Relaxed structures from a DFT study of atomic Si adsorbed on Mo(110) precovered with 14.3 Si per nm²

They can include metastable forms and reference structures, such as a clean host or a free molecule. Learned potentials proposed many of the starting structures, and made any amorphous part.

A slab (Mo64Si17), relaxed in rev-vdW-DF2 with the first 32 atoms held:
81
Lattice="10.9074 0 0 -3.6358 10.2836 0 0 0 22.5" pbc="T T F"
Mo 0 0 6
Mo 2.727 0 6
Mo 5.454 0 6
Mo 8.181 0 6
Mo -0.909 2.571 6
Mo 1.818 2.571 6
Mo 4.545 2.571 6
Mo 7.272 2.571 6
Mo -1.818 5.142 6
Mo 0.909 5.142 6
Mo 3.636 5.142 6
Mo 6.363 5.142 6
Mo -2.727 7.713 6
Mo 0 7.713 6
Mo 2.727 7.713 6
Mo 5.454 7.713 6
Mo 0.909 1.285 8.226
Mo 3.636 1.285 8.226
Mo 6.363 1.285 8.226
Mo 9.089 1.285 8.226
Mo 0 3.856 8.226
Mo 2.727 3.856 8.226
Mo 5.454 3.856 8.226
Mo 8.181 3.856 8.226
Mo -0.909 6.427 8.226
Mo 1.818 6.427 8.226
Mo 4.545 6.427 8.226
Mo 7.272 6.427 8.226
Mo -1.818 8.998 8.226
Mo 0.909 8.998 8.226
Mo 3.636 8.998 8.226
Mo 6.363 8.998 8.226
Mo -0.008 0.026 10.437
Mo -1.801 5.145 10.432
Mo 0.914 5.137 10.449
Mo 3.643 5.147 10.44
Mo 6.356 5.131 10.421
Mo -2.723 7.699 10.43
Mo 0.006 7.694 10.441
Mo 2.733 7.724 10.434
Mo 5.451 7.713 10.41
Mo 2.733 0.015 10.481
Mo 5.441 0.009 10.482
Mo 8.174 0.008 10.469
Mo 1.82 2.561 10.486
Mo 4.53 2.563 10.508
Mo 7.27 2.559 10.451
Mo 9.992 2.568 10.466
Mo 2.695 3.896 12.649
Mo 8.154 3.871 12.585
Mo 1.832 6.444 12.631
Mo 7.29 6.434 12.607
Mo -1.809 8.985 12.587
Mo 0.904 8.953 12.645
Mo 6.381 9.005 12.563
Mo 0.904 1.288 12.693
Mo 6.359 1.256 12.664
Mo -0.038 3.848 12.7
Mo 5.462 3.884 12.682
Mo -0.937 6.42 12.731
Mo 4.612 6.449 12.662
Mo 3.643 8.97 12.686
Mo 9.098 1.274 12.784
Mo 3.643 1.301 12.954
Si 7.426 2.642 14.693
Si 3.86 5.006 14.664
Si 1.08 5.168 14.724
Si 6.255 7.564 14.683
Si 1.681 10.272 14.72
Si 2 0.004 14.796
Si 1.989 2.719 14.786
Si 9.345 4.307 14.845
Si 6.779 10.135 14.825
Si 7.764 0.149 14.852
Si -0.338 2.249 14.935
Si 5.015 2.803 14.882
Si 1.504 7.77 14.908
Si -0.831 8.034 14.863
Si 8.391 6.44 15.006
Si 3.918 7.462 14.99
Si 3.622 1.276 16.132

A slab (Mo64Si17), relaxed in rev-vdW-DF2 with the first 32 atoms held:
81
Lattice="10.9074 0 0 -3.6358 10.2836 0 0 0 22.5" pbc="T T F"
Mo 0 0 6
Mo 2.727 0 6
Mo 5.454 0 6
Mo 8.181 0 6
Mo -0.909 2.571 6
Mo 1.818 2.571 6
Mo 4.545 2.571 6
Mo 7.272 2.571 6
Mo -1.818 5.142 6
Mo 0.909 5.142 6
Mo 3.636 5.142 6
Mo 6.363 5.142 6
Mo -2.727 7.713 6
Mo 0 7.713 6
Mo 2.727 7.713 6
Mo 5.454 7.713 6
Mo 0.909 1.285 8.226
Mo 3.636 1.285 8.226
Mo 6.363 1.285 8.226
Mo 9.089 1.285 8.226
Mo 0 3.856 8.226
Mo 2.727 3.856 8.226
Mo 5.454 3.856 8.226
Mo 8.181 3.856 8.226
Mo -0.909 6.427 8.226
Mo 1.818 6.427 8.226
Mo 4.545 6.427 8.226
Mo 7.272 6.427 8.226
Mo -1.818 8.998 8.226
Mo 0.909 8.998 8.226
Mo 3.636 8.998 8.226
Mo 6.363 8.998 8.226
Mo 10.902 0.005 10.428
Mo 1.829 2.564 10.429
Mo 9.987 2.578 10.428
Mo 0.914 5.137 10.43
Mo -1.819 5.152 10.435
Mo -2.724 7.723 10.449
Mo -0.002 7.702 10.45
Mo -0.907 10.273 10.435
Mo 8.163 0.016 10.466
Mo 4.562 2.568 10.46
Mo 7.254 2.575 10.459
Mo 3.653 5.126 10.467
Mo 6.36 5.162 10.47
Mo 2.744 7.698 10.461
Mo 5.436 7.727 10.46
Mo 1.82 10.263 10.47
Mo 0.894 1.277 12.605
Mo 3.61 1.255 12.65
Mo 0.014 3.863 12.605
Mo 1.825 6.396 12.644
Mo 7.27 6.434 12.639
Mo 0.911 8.991 12.641
Mo 6.355 9.029 12.64
Mo 6.344 1.278 12.723
Mo 9.098 1.337 12.662
Mo 2.718 3.805 12.665
Mo 5.473 3.865 12.724
Mo 8.207 3.888 12.651
Mo 4.539 6.418 12.728
Mo -0.898 6.458 12.71
Mo -1.828 8.969 12.708
Mo 3.642 9.008 12.729
Si 8.04 0.27 14.802
Si 10.511 0.941 14.849
Si 2.14 1.839 14.837
Si 4.637 2.462 14.758
Si 7.177 2.683 14.758
Si 9.675 3.316 14.84
Si 1.299 4.219 14.846
Si 3.775 4.879 14.803
Si 6.145 5.467 14.821
Si 8.581 5.505 14.784
Si 2.864 7.563 14.783
Si 5.324 7.863 14.781
Si -0.404 9.928 14.782
Si 2.035 9.961 14.82
Si 0.703 6.533 14.946
Si 7.478 8.911 14.942
Si -1.366 7.716 15.089

A slab (Mo64Si17), relaxed in rev-vdW-DF2 with the first 32 atoms held:
81
Lattice="10.9074 0 0 -3.6358 10.2836 0 0 0 22.5" pbc="T T F"
Mo 0 0 6
Mo 2.727 0 6
Mo 5.454 0 6
Mo 8.181 0 6
Mo -0.909 2.571 6
Mo 1.818 2.571 6
Mo 4.545 2.571 6
Mo 7.272 2.571 6
Mo -1.818 5.142 6
Mo 0.909 5.142 6
Mo 3.636 5.142 6
Mo 6.363 5.142 6
Mo -2.727 7.713 6
Mo 0 7.713 6
Mo 2.727 7.713 6
Mo 5.454 7.713 6
Mo 0.909 1.285 8.226
Mo 3.636 1.285 8.226
Mo 6.363 1.285 8.226
Mo 9.089 1.285 8.226
Mo 0 3.856 8.226
Mo 2.727 3.856 8.226
Mo 5.454 3.856 8.226
Mo 8.181 3.856 8.226
Mo -0.909 6.427 8.226
Mo 1.818 6.427 8.226
Mo 4.545 6.427 8.226
Mo 7.272 6.427 8.226
Mo -1.818 8.998 8.226
Mo 0.909 8.998 8.226
Mo 3.636 8.998 8.226
Mo 6.363 8.998 8.226
Mo 10.896 0.016 10.434
Mo 7.271 2.567 10.446
Mo -1.789 5.141 10.436
Mo 6.364 5.136 10.419
Mo -0.002 7.693 10.444
Mo 5.446 7.712 10.416
Mo 8.184 7.698 10.43
Mo 2.723 0.003 10.466
Mo 8.158 0.003 10.482
Mo 1.825 2.573 10.48
Mo 4.543 2.577 10.478
Mo 9.997 2.568 10.465
Mo 0.921 5.132 10.457
Mo 3.647 5.147 10.451
Mo 2.731 7.734 10.467
Mo 1.804 10.283 10.464
Mo 6.347 1.281 12.613
Mo 8.148 3.874 12.582
Mo 1.861 6.413 12.649
Mo 7.327 6.426 12.598
Mo -1.825 9.011 12.636
Mo 0.873 8.976 12.626
Mo 6.353 8.985 12.564
Mo 0.899 1.278 12.672
Mo -0.015 3.83 12.727
Mo 2.723 3.866 12.676
Mo 5.439 3.879 12.723
Mo -0.903 6.416 12.697
Mo 4.636 6.463 12.654
Mo 3.597 1.318 12.798
Mo 9.118 1.255 12.77
Mo 3.618 8.979 12.752
Si 5.193 0.142 14.631
Si 7.069 2.876 14.666
Si 3.735 5.191 14.688
Si 7.243 10.017 14.688
Si 7.686 0.522 14.788
Si 1.929 2.595 14.834
Si 1.181 5.087 14.776
Si 6.579 7.618 14.759
Si 1.611 7.819 14.831
Si -0.696 8.079 14.839
Si 2.394 0.119 14.876
Si -0.424 2.081 14.943
Si 4.485 2.856 14.921
Si 9.287 4.156 14.854
Si 8.598 6.399 14.964
Si 4.295 7.509 15.024
Si 3.091 9.133 16.379

A slab (Mo64Si17), relaxed in rev-vdW-DF2 with the first 32 atoms held:
81
Lattice="10.9074 0 0 -3.6358 10.2836 0 0 0 22.5" pbc="T T F"
Mo 0 0 6
Mo 2.727 0 6
Mo 5.454 0 6
Mo 8.181 0 6
Mo -0.909 2.571 6
Mo 1.818 2.571 6
Mo 4.545 2.571 6
Mo 7.272 2.571 6
Mo -1.818 5.142 6
Mo 0.909 5.142 6
Mo 3.636 5.142 6
Mo 6.363 5.142 6
Mo -2.727 7.713 6
Mo 0 7.713 6
Mo 2.727 7.713 6
Mo 5.454 7.713 6
Mo 0.909 1.285 8.226
Mo 3.636 1.285 8.226
Mo 6.363 1.285 8.226
Mo 9.089 1.285 8.226
Mo 0 3.856 8.226
Mo 2.727 3.856 8.226
Mo 5.454 3.856 8.226
Mo 8.181 3.856 8.226
Mo -0.909 6.427 8.226
Mo 1.818 6.427 8.226
Mo 4.545 6.427 8.226
Mo 7.272 6.427 8.226
Mo -1.818 8.998 8.226
Mo 0.909 8.998 8.226
Mo 3.636 8.998 8.226
Mo 6.363 8.998 8.226
Mo -0.903 2.579 10.445
Mo 7.272 2.581 10.449
Mo -1.816 5.136 10.411
Mo 3.624 5.14 10.435
Mo 6.362 5.14 10.418
Mo 0.025 7.717 10.431
Mo 5.446 7.742 10.448
Mo 8.165 7.718 10.447
Mo 2.73 0.001 10.477
Mo 5.449 0.002 10.48
Mo 1.83 2.558 10.465
Mo 4.541 2.575 10.469
Mo 0.924 5.128 10.452
Mo 2.728 7.712 10.482
Mo 4.537 10.278 10.465
Mo 7.256 10.276 10.451
Mo -0.907 6.421 12.533
Mo 0.858 1.257 12.627
Mo 6.377 1.305 12.632
Mo 9.082 1.306 12.642
Mo 2.708 3.834 12.644
Mo 4.577 6.377 12.559
Mo 7.261 6.455 12.626
Mo 0.002 3.834 12.701
Mo 5.473 3.86 12.701
Mo 8.197 3.947 12.66
Mo -1.821 9.003 12.656
Mo 0.9 9.001 12.667
Mo 3.634 1.287 12.822
Mo 1.802 6.422 12.779
Mo 3.623 8.989 12.774
Mo 6.356 8.961 12.759
Si 3.846 5.138 14.648
Si -0.183 7.524 14.63
Si 5.49 0.147 14.734
Si 1.96 2.408 14.708
Si 7.211 2.738 14.666
Si 8.724 5.932 14.707
Si 8.022 0.342 14.8
Si 4.668 7.542 14.816
Si 2.291 7.902 14.815
Si -0.724 10.088 14.805
Si -0.427 1.533 14.881
Si 4.723 2.737 14.901
Si 1.355 4.795 14.871
Si -3.065 9.704 14.914
Si 9.483 3.73 14.982
Si 6.986 7.561 15.053
Si 0.773 8.934 16.496

A slab (Mo64Si17), relaxed in rev-vdW-DF2 with the first 32 atoms held:
81
Lattice="10.9074 0 0 -3.6358 10.2836 0 0 0 22.5" pbc="T T F"
Mo 0 0 6
Mo 2.727 0 6
Mo 5.454 0 6
Mo 8.181 0 6
Mo -0.909 2.571 6
Mo 1.818 2.571 6
Mo 4.545 2.571 6
Mo 7.272 2.571 6
Mo -1.818 5.142 6
Mo 0.909 5.142 6
Mo 3.636 5.142 6
Mo 6.363 5.142 6
Mo -2.727 7.713 6
Mo 0 7.713 6
Mo 2.727 7.713 6
Mo 5.454 7.713 6
Mo 0.909 1.285 8.226
Mo 3.636 1.285 8.226
Mo 6.363 1.285 8.226
Mo 9.089 1.285 8.226
Mo 0 3.856 8.226
Mo 2.727 3.856 8.226
Mo 5.454 3.856 8.226
Mo 8.181 3.856 8.226
Mo -0.909 6.427 8.226
Mo 1.818 6.427 8.226
Mo 4.545 6.427 8.226
Mo 7.272 6.427 8.226
Mo -1.818 8.998 8.226
Mo 0.909 8.998 8.226
Mo 3.636 8.998 8.226
Mo 6.363 8.998 8.226
Mo -0.006 0.023 10.441
Mo 7.265 2.562 10.436
Mo 3.652 5.133 10.448
Mo 6.358 5.14 10.419
Mo -1.791 5.154 10.437
Mo -2.722 7.701 10.445
Mo 2.728 7.715 10.426
Mo 5.452 7.712 10.403
Mo 2.723 0 10.476
Mo 5.43 0.006 10.464
Mo 8.168 0.017 10.454
Mo 1.818 2.567 10.484
Mo 4.541 2.573 10.484
Mo 9.989 2.565 10.484
Mo 0.912 5.131 10.464
Mo 0 7.707 10.453
Mo 6.345 1.271 12.644
Mo 8.13 3.881 12.55
Mo 1.855 6.426 12.615
Mo 7.291 6.441 12.617
Mo 3.632 8.975 12.623
Mo 6.359 9.006 12.558
Mo 0.907 1.27 12.692
Mo 0.011 3.858 12.728
Mo 2.734 3.859 12.684
Mo 5.44 3.885 12.725
Mo -0.937 6.422 12.744
Mo 4.616 6.469 12.667
Mo -1.82 9.003 12.663
Mo 0.901 8.952 12.671
Mo 3.625 1.282 12.794
Mo 9.081 1.291 12.79
Si 7.277 2.783 14.602
Si 7.656 0.044 14.706
Si -1.577 4.476 14.701
Si 3.852 5.128 14.69
Si 6.306 7.614 14.707
Si 7.25 10.01 14.687
Si 5.165 0.16 14.755
Si -0.392 2.239 14.831
Si 1.307 5.089 14.776
Si 2.402 0.127 14.907
Si 2.011 2.597 14.891
Si 4.659 2.707 14.873
Si 1.541 7.662 14.89
Si 3.96 7.667 14.948
Si -0.73 8.096 14.915
Si 8.447 6.59 15.047
Si 8.653 1.571 16.267

A slab (Mo64Si16), relaxed in rev-vdW-DF2 with the first 32 atoms held:
80
Lattice="10.9074 0 0 -3.6358 10.2836 0 0 0 22.5" pbc="T T F"
Mo 0 0 6
Mo 2.727 0 6
Mo 5.454 0 6
Mo 8.181 0 6
Mo -0.909 2.571 6
Mo 1.818 2.571 6
Mo 4.545 2.571 6
Mo 7.272 2.571 6
Mo -1.818 5.142 6
Mo 0.909 5.142 6
Mo 3.636 5.142 6
Mo 6.363 5.142 6
Mo -2.727 7.713 6
Mo 0 7.713 6
Mo 2.727 7.713 6
Mo 5.454 7.713 6
Mo 0.909 1.285 8.226
Mo 3.636 1.285 8.226
Mo 6.363 1.285 8.226
Mo 9.089 1.285 8.226
Mo 0 3.856 8.226
Mo 2.727 3.856 8.226
Mo 5.454 3.856 8.226
Mo 8.181 3.856 8.226
Mo -0.909 6.427 8.226
Mo 1.818 6.427 8.226
Mo 4.545 6.427 8.226
Mo 7.272 6.427 8.226
Mo -1.818 8.998 8.226
Mo 0.909 8.998 8.226
Mo 3.636 8.998 8.226
Mo 6.363 8.998 8.226
Mo 10.902 0.003 10.449
Mo 1.821 2.57 10.425
Mo 7.271 2.564 10.447
Mo -1.821 5.148 10.442
Mo 0.901 5.134 10.417
Mo 3.651 5.129 10.428
Mo -0.004 7.715 10.438
Mo 2.752 7.702 10.44
Mo 8.18 0.014 10.459
Mo -0.915 2.591 10.461
Mo 4.567 2.567 10.457
Mo 6.364 5.166 10.477
Mo 5.444 7.722 10.462
Mo 8.17 7.714 10.483
Mo -0.914 10.28 10.455
Mo 1.815 10.269 10.462
Mo 0.902 1.309 12.576
Mo 2.718 3.812 12.589
Mo 8.154 3.885 12.648
Mo 1.846 6.412 12.594
Mo -0.884 6.461 12.646
Mo 0.905 8.982 12.628
Mo 3.62 1.246 12.7
Mo 6.354 1.256 12.672
Mo 9.092 1.322 12.729
Mo 5.464 3.83 12.685
Mo 0.015 3.92 12.723
Mo 4.553 6.373 12.706
Mo 7.255 6.435 12.731
Mo 3.636 9.003 12.71
Mo 6.355 9.025 12.654
Mo -1.822 8.976 12.761
Si 10.733 0.463 14.732
Si 7.354 2.526 14.705
Si 3.922 4.828 14.674
Si 8.763 5.273 14.669
Si 2.679 7.591 14.734
Si 5.167 7.747 14.727
Si 8.149 0.077 14.836
Si 4.853 2.441 14.796
Si 2.038 10.051 14.797
Si 2.142 1.597 14.862
Si 9.783 3.007 14.868
Si 1.602 3.971 14.933
Si 0.676 6.178 14.851
Si -0.348 9.782 14.868
Si 7.416 8.383 14.961
Si -1.263 7.574 15.065
